Relaxed surfaces of AuLi4 (I4/m)

Miller indices refer to the conventional cell with roughly a = 6.2 Å, c = 4.2 Å. A slab's termination, or an adsorbate's site, needn't be the most stable one. Unless it was free, the lattice is the bulk crystal's, which may come from another functional.

A (101) slab (5 Au and 20 Li atoms), relaxed in r2SCAN+rVV10:
25
Lattice="4.833 0 0 0.8847 4.7514 0 0 0 30.6528" pbc="T T F"
Li 5.223 2.738 7.093
Li 2.568 0.772 7.511
Au 0.089 0.117 8.591
Li 3.202 3.411 9.119
Li 0.714 2.343 9.807
Li 3.203 0.894 10.499
Li 1.583 4.45 11.205
Au 3.948 3.235 11.886
Li 1.507 2.123 12.624
Li 3.762 0.806 13.219
Li 2.372 4.263 13.992
Li 4.633 2.964 14.589
Au 2.179 1.811 15.326
Li 4.557 0.657 16.063
Li 2.871 4.109 16.661
Li 0.595 2.815 17.434
Li 2.851 1.498 18.029
Au 0.409 0.386 18.767
Li 3.66 3.922 19.448
Li 1.155 2.727 20.154
Li 3.644 1.278 20.846
Li 1.156 0.21 21.534
Au 4.269 3.504 22.062
Li 1.789 2.849 23.141
Li 3.968 0.883 23.56

A (100) slab (5 Au and 20 Li atoms), relaxed in r2SCAN+rVV10:
25
Lattice="4.1357 0 0 0 6.1777 0 0 0 29.2103" pbc="T T F"
Li 0 4.353 6.818
Li 2.068 1.013 7.378
Au 0 6.089 8.74
Li 2.068 4.401 8.967
Li 0 2.467 9.44
Li 2.068 0.723 10.209
Li 0 4.772 10.934
Au 2.068 3.1 11.533
Li 0 1.34 12.081
Li 2.068 5.492 12.856
Li 0 3.737 13.336
Li 2.068 1.76 13.894
Au 0 0 14.605
Li 2.068 4.418 15.316
Li 0 2.44 15.874
Li 2.068 0.686 16.354
Li 0 4.838 17.129
Au 2.068 3.078 17.677
Li 0 1.406 18.276
Li 2.068 5.454 19.001
Li 0 3.711 19.771
Li 2.068 1.777 20.243
Au 0 0.088 20.471
Li 2.068 5.165 21.832
Li 0 1.825 22.392

A (211) slab (12 Au and 48 Li atoms), relaxed in r2SCAN+rVV10 with the first 22 atoms held:
60
Lattice="4.833 0 0 -0.4754 14.2156 0 0 0 28.0039" pbc="T T F"
Au 1.294 5.897 11.705
Au 3.473 13.005 11.705
Li 2.88 3.622 12.124
Li 0.226 10.73 12.124
Li 4.627 1.325 12.696
Li 1.973 8.432 12.696
Li 3.679 6.311 13.01
Li 1.025 13.419 13.01
Li 0.593 4.014 13.582
Li 2.772 11.122 13.582
Au 2.179 1.738 14.002
Au 4.358 8.846 14.002
Li 1.11 6.571 14.422
Li 3.289 13.678 14.422
Li 2.857 4.273 14.994
Li 0.203 11.381 14.994
Li 4.564 2.152 15.308
Li 1.91 9.26 15.308
Li 3.657 6.963 15.88
Li 1.002 14.071 15.88
Au 0.409 4.687 16.299
Au 2.588 11.795 16.299
Li 3.908 0.762 7.157
Li 3.683 4.555 7.349
Li 0.787 12.174 7.477
Li 1.097 2.598 7.972
Li 2.708 9.926 7.956
Li -0.087 7.842 8.069
Au 1.893 0.246 8.656
Li 1.456 5.254 9.035
Li 3.375 12.548 9.013
Au 3.227 2.992 9.384
Au 0.338 10.136 9.367
Li 4.476 0.733 9.843
Li 2.061 7.882 9.875
Li 3.793 5.494 10.325
Li 0.956 12.605 10.36
Li 0.684 3.336 10.677
Li 2.771 10.52 10.673
Li 2.293 1.03 11.208
Li -0.27 8.183 11.204
Li 1.973 2.402 16.8
Li 4.244 9.555 16.796
Li 3.766 0.065 17.331
Li 1.019 7.248 17.327
Li 0.272 12.195 17.644
Li 2.743 5.091 17.679
Li 4.475 2.703 18.129
Li 2.061 9.852 18.161
Au 1.365 0.449 18.637
Au 3.309 7.592 18.62
Li 0.247 5.331 18.969
Li 2.686 12.252 18.991
Au -0.189 10.338 19.348
Li 1.79 2.743 19.935
Li 3.828 0.659 20.048
Li 0.606 7.986 20.031
Li 0.441 12.626 20.527
Li 2.854 6.03 20.655
Li 2.629 9.823 20.847

A (141) slab (8 Au and 32 Li atoms), relaxed in r2SCAN+rVV10:
40
Lattice="7.4343 0 0 -0.8842 7.5355 0 0 0 25.3833" pbc="T T F"
Li 2.808 6.25 6.877
Li -0.557 6.091 7.372
Li 4.059 3.645 8.054
Au 1.489 4.349 8.127
Li 1.923 1.588 8.193
Li 6.865 2.718 8.292
Li 4.982 0.871 8.803
Au 0.048 0.081 9.458
Li 1.698 6.585 9.476
Li 4.526 5.826 9.711
Li -0.392 4.923 9.934
Li 2.583 4.044 10.382
Au 5.155 3.097 10.533
Li 0.356 2.261 10.866
Li 3.108 1.356 11.033
Li 5.714 0.52 11.394
Li 0.282 7.221 11.805
Au 2.847 6.256 11.988
Li 5.417 5.308 12.271
Li 0.813 4.566 12.609
Li 3.436 3.572 12.774
Li 6.267 2.83 13.112
Au 1.402 1.881 13.395
Li 3.968 0.917 13.579
Li 6.854 0.083 13.989
Li 1.141 6.782 14.35
Li 3.893 5.877 14.517
Au 6.529 5.041 14.85
Li 1.666 4.094 15.001
Li 4.642 3.215 15.449
Li 7.158 2.312 15.672
Au 5.086 0.522 15.925
Li 2.551 1.553 15.907
Li -0.733 7.267 16.58
Li 4.818 5.42 17.091
Li 2.326 6.55 17.19
Au 2.761 3.789 17.256
Li 0.191 4.493 17.329
Li 4.807 2.047 18.011
Li 1.442 1.887 18.506

A (310) slab (6 Au and 24 Li atoms), relaxed in r2SCAN+rVV10:
30
Lattice="4.1357 0 0 2.0678 9.7679 0 0 0 24.1475" pbc="T T F"
Li 2.071 9.264 6.696
Li 2.071 1.982 6.962
Li 2.071 6.118 7.132
Li 4.139 4.009 7.199
Au 4.139 7.805 7.603
Au 2.071 3.848 8.966
Li 4.138 1.943 9.058
Li 4.138 5.759 9.149
Li 2.07 0.058 9.161
Li 2.07 7.987 9.256
Li 4.135 3.849 10.938
Li 2.069 1.944 10.99
Li 2.068 5.657 11.109
Au 4.136 0.117 11.196
Li 4.136 7.965 11.211
Li 2.067 7.663 12.937
Li 2.068 0.204 13.039
Au 4.135 5.744 12.952
Li 4.136 2.012 13.209
Li 2.067 3.917 13.157
Li 4.133 7.642 14.892
Li 4.133 0.102 14.998
Li 2.065 5.803 14.987
Li 4.133 3.917 15.089
Au 2.065 2.013 15.181
Au 2.064 7.824 16.545
Li 4.132 1.852 16.949
Li 4.132 9.51 17.016
Li 2.065 3.879 17.186
Li 4.133 6.365 17.451

A (231) slab (7 Au and 28 Li atoms), relaxed in r2SCAN+rVV10:
35
Lattice="4.833 0 0 -0.4094 10.3156 0 0 0 24.9874" pbc="T T F"
Li 4.12 3.136 7.222
Li 1.588 1.757 7.621
Li 1.018 9.385 7.619
Au 3.907 0.34 8.028
Li 0.912 5.871 8.31
Li 3.311 7.849 8.305
Li 3.198 4.865 9.212
Au 0.83 3.486 9.498
Li 3.29 2.226 9.721
Li 0.772 0.79 10.04
Li 2.858 9.642 10.306
Li 0.348 8.201 10.383
Au 2.661 6.917 10.804
Li 0.222 5.576 11.055
Li 2.466 4.165 11.656
Li 0.205 2.7 12.04
Li 2.508 1.362 12.356
Au 0 0 12.494
Li 1.915 8.954 12.632
Li 4.219 7.616 12.947
Li 1.958 6.15 13.331
Li 4.201 4.74 13.932
Au 1.763 3.399 14.183
Li 4.076 2.115 14.604
Li 1.566 0.674 14.681
Li 3.652 9.526 14.948
Li 1.134 8.089 15.267
Au 3.594 6.83 15.489
Li 1.226 5.45 15.776
Li 1.113 2.466 16.682
Li 3.511 4.445 16.677
Au 0.517 9.976 16.96
Li 3.405 0.931 17.368
Li 2.835 8.558 17.367
Li 0.304 7.18 17.765

A (111) slab (7 Au and 28 Li atoms), relaxed in r2SCAN+rVV10:
35
Lattice="7.4343 0 0 -2.3007 7.0693 0 0 0 24.2962" pbc="T T F"
Li 5.69 3.432 7.101
Li 2.349 3.943 7.202
Li 4.198 0.277 7.745
Li 4.942 6.203 7.848
Au 0.075 5.347 7.975
Li 1.744 1.006 8.516
Li 6.34 1.675 9.065
Au 3.808 2.687 9.114
Li 1.053 3.593 9.579
Li 5.725 4.482 9.761
Li 3.075 5.338 9.836
Li 0.363 6.198 10.37
Au -2.236 7.04 10.643
Li 4.755 0.975 10.969
Li 2.016 1.803 11.154
Li -0.604 2.566 11.769
Li 3.972 3.48 11.778
Au 1.416 4.37 12.148
Li -1.139 5.26 12.518
Li 3.437 6.174 12.527
Li 0.817 6.937 13.143
Li 0.379 0.696 13.327
Au 5.069 1.7 13.653
Li 2.47 2.542 13.926
Li -0.242 3.402 14.46
Li 4.542 4.258 14.535
Li 1.78 5.147 14.717
Au -0.975 6.053 15.182
Li 3.927 7.065 15.231
Li 3.39 0.665 15.781
Au 2.758 3.393 16.321
Li 5.325 2.537 16.448
Li 0.935 1.394 16.551
Li 0.484 4.797 17.094
Li 4.577 5.308 17.196

A (132) slab (8 Au and 32 Li atoms), relaxed in r2SCAN+rVV10:
40
Lattice="4.833 0 0 -1.2941 11.4987 0 0 0 25.2557" pbc="T T F"
Li 0.539 1.377 7.216
Li 3.12 3.229 7.191
Au 0.788 4.293 7.953
Li 3.335 5.777 7.993
Li 1.015 7.072 8.148
Li 1.074 10.522 8.405
Li 3.393 8.894 8.472
Au 3.502 11.47 9.294
Li 2.482 1.43 9.453
Li 0.141 2.667 9.747
Li 2.501 4.207 10.003
Li 0.201 5.63 10.217
Au 2.662 6.958 10.383
Li 0.283 8.345 10.674
Li 2.79 9.664 11.015
Li 0.308 11.185 11.341
Li 4.151 1.107 11.67
Au 1.795 2.434 11.979
Li 4.272 3.768 12.36
Li 1.983 5.138 12.501
Li -0.623 6.687 12.754
Li 1.921 8.057 12.895
Au -0.435 9.391 13.276
Li 2.042 10.718 13.585
Li 1.052 0.641 13.915
Li 3.403 2.161 14.241
Li 1.077 3.48 14.581
Au 3.531 4.867 14.872
Li 1.159 6.195 15.039
Li 3.692 7.619 15.252
Li 1.219 9.158 15.509
Li -1.122 10.395 15.803
Au 2.691 0.355 15.962
Li 2.8 2.931 16.784
Li 0.286 1.303 16.851
Li 0.345 4.753 17.108
Li 2.858 6.048 17.262
Au 0.572 7.532 17.302
Li 0.821 10.449 18.039
Li 3.073 8.596 18.065

A (110) slab (4 Au and 16 Li atoms), relaxed in r2SCAN+rVV10:
20
Lattice="4.1357 0 0 2.0678 4.3683 0 0 0 30.7842" pbc="T T F"
Li 4.136 0.716 7.065
Li 2.068 2.603 8.093
Au 4.136 4.343 8.883
Li 4.136 1.695 9.621
Li 2.068 3.588 10.595
Li 2.068 0.783 11.482
Li 4.136 2.651 12.427
Au 4.136 0.022 13.211
Li 2.068 1.749 13.981
Li 4.136 3.596 14.936
Li 4.136 0.772 15.848
Li 2.068 2.619 16.803
Au 4.136 4.346 17.573
Li 4.136 1.717 18.358
Li 2.068 3.585 19.302
Li 2.068 0.78 20.189
Li 4.136 2.674 21.163
Au 4.136 0.025 21.901
Li 2.068 1.765 22.691
Li 4.136 3.653 23.719

A (510) slab (9 Au and 36 Li atoms), relaxed in r2SCAN+rVV10:
45
Lattice="4.1357 0 0 2.0678 15.7502 0 0 0 25.0199" pbc="T T F"
Li 4.136 11.263 7.013
Li 2.068 14.19 7.024
Li 4.136 8.096 7.818
Li 2.068 1.078 8.124
Li 4.136 3.762 8.119
Li 2.068 5.903 8.119
Au 2.068 9.86 8.1
Li 4.136 13.872 9.181
Au 2.068 15.519 9.236
Li 2.068 12.114 9.343
Li 4.136 10.283 9.659
Li 2.068 7.948 9.794
Au 4.136 5.953 9.86
Li 2.068 4.014 10.181
Li 4.136 2.047 10.518
Li 2.068 0.284 10.871
Li 2.068 13.948 11.268
Au 4.136 12.226 11.54
Li 4.136 8.122 11.634
Li 2.068 10.39 11.607
Li 2.068 6.213 11.725
Li 4.136 4.21 12.1
Au 2.068 2.423 12.51
Li 4.136 0.636 12.92
Li 4.136 14.384 13.295
Li 4.136 10.206 13.413
Li 2.068 12.474 13.386
Au 2.068 8.37 13.48
Li 4.136 6.649 13.751
Li 2.068 4.562 14.149
Li 4.136 2.799 14.502
Li 2.068 0.833 14.839
Li 4.136 12.649 15.225
Au 2.068 14.643 15.159
Li 2.068 10.314 15.361
Li 4.136 8.483 15.677
Au 4.136 5.077 15.784
Li 2.068 6.724 15.839
Li 4.136 1.085 16.901
Li 2.068 3.768 16.896
Au 4.136 10.736 16.92
Li 4.136 14.694 16.901
Li 2.068 12.5 17.202
Li 4.136 6.407 17.995
Li 2.068 9.333 18.006

A (121) slab (6 Au and 24 Li atoms), relaxed in r2SCAN+rVV10:
30
Lattice="4.833 0 0 -2.1788 7.1078 0 0 0 25.8706" pbc="T T F"
Li 3.151 3 6.814
Li 0.953 6.838 7.142
Li 0.661 1.499 7.269
Li -1.543 5.576 7.314
Au 0.788 4.165 7.508
Au 4.822 0.005 9.437
Li 2.482 1.406 9.44
Li 2.494 4.287 9.53
Li 0.186 5.774 9.51
Li 0.131 2.789 9.578
Li 4.137 1.56 11.717
Li 1.98 5.773 11.749
Li 1.587 0.191 11.766
Au 1.775 2.936 11.797
Li -0.618 4.301 11.929
Li 1.093 4.545 13.941
Li 1.068 1.547 14.105
Li 3.328 3.073 14.121
Au -1.3 5.911 14.074
Li 3.35 0.179 14.154
Li 2.814 4.559 16.34
Li 0.345 6.057 16.293
Li 0.172 0.332 16.431
Au 2.665 1.733 16.434
Li 0.289 3.073 16.361
Au -0.313 4.682 18.363
Li 1.993 0.24 18.601
Li 2.019 3.27 18.557
Li -0.478 2.009 18.728
Li 2.157 5.847 19.057

A (341) slab (9 Au and 36 Li atoms), relaxed in r2SCAN+rVV10:
45
Lattice="4.833 0 0 1.3601 13.7931 0 0 0 24.447" pbc="T T F"
Li 0.537 1.856 6.9
Li 2.986 7.457 7.147
Li 2.82 12.593 7.438
Li 0.756 5.562 7.68
Au 5.25 13.484 7.796
Li 5.144 10.869 8.233
Li 3.126 4.464 8.286
Li 3.024 1.911 8.817
Au 0.672 3.278 9.048
Li 2.795 9.44 9.055
Li 5.111 8.014 9.229
Li 0.599 0.654 9.64
Au 2.626 6.746 9.702
Li 4.501 12.887 10.153
Li 5.021 5.505 10.312
Li 2.039 11.657 10.468
Li 2.502 4.083 10.886
Au 4.428 10.262 10.929
Li 1.872 8.873 11.351
Li 4.945 2.654 11.5
Li 2.457 1.347 11.789
Li 4.173 7.65 11.896
Au 0 0 12.224
Li 2.02 6.143 12.551
Li 3.736 12.446 12.658
Li 1.248 11.139 12.947
Li 4.321 4.92 13.096
Au 1.765 3.531 13.518
Li 3.691 9.71 13.561
Li 4.154 2.136 13.979
Li 1.172 8.288 14.135
Li 1.692 0.906 14.294
Au 3.567 7.047 14.745
Li 5.594 13.139 14.807
Li 1.082 5.779 15.218
Li 3.398 4.353 15.392
Au 5.521 10.515 15.399
Li 3.169 11.882 15.63
Li 1.049 2.924 16.214
Li 3.067 9.329 16.161
Au 0.943 0.309 16.651
Li 5.438 8.231 16.767
Li 3.374 1.2 17.009
Li 3.207 6.336 17.3
Li 5.657 11.937 17.547
